Relaxed structures from a DFT study of the gas-phase protolysis NbF5 + HCOOH → Nb(HCOO)F4 + HF

They can include metastable forms and fragments. Learned potentials proposed many of the starting structures.

A free molecule (1 C, 4 F, 1 H, 1 Nb and 2 O atoms, singlet), relaxed in ωB97X-D3(BJ):
9
pbc="F F F"
Nb 0.454 0.636 -0.463
F 2.279 0.802 -0.443
F -0.273 1.928 -1.544
F 0.225 1.645 1.085
F 0.465 -0.645 -1.814
O -1.413 -0.276 0.099
C -0.812 -1.128 0.821
H -1.374 -1.897 1.378
O 0.449 -1.065 0.879

The reactants' complex (1 C, 5 F, 2 H, 1 Nb and 2 O atoms, singlet), relaxed in ωB97X-D3(BJ):
11
pbc="F F F"
Nb 0.421 -0.758 1.036
F -0.005 0.814 1.946
F 0.111 -1.967 2.376
F 2.227 -0.484 1.319
F 0.772 -1.945 -0.359
F -1.411 -0.734 0.395
O 0.675 0.705 -0.628
C -0.089 1.2 -1.455
H 0.284 1.927 -2.195
O -1.358 0.952 -1.565
H -1.627 0.291 -0.871
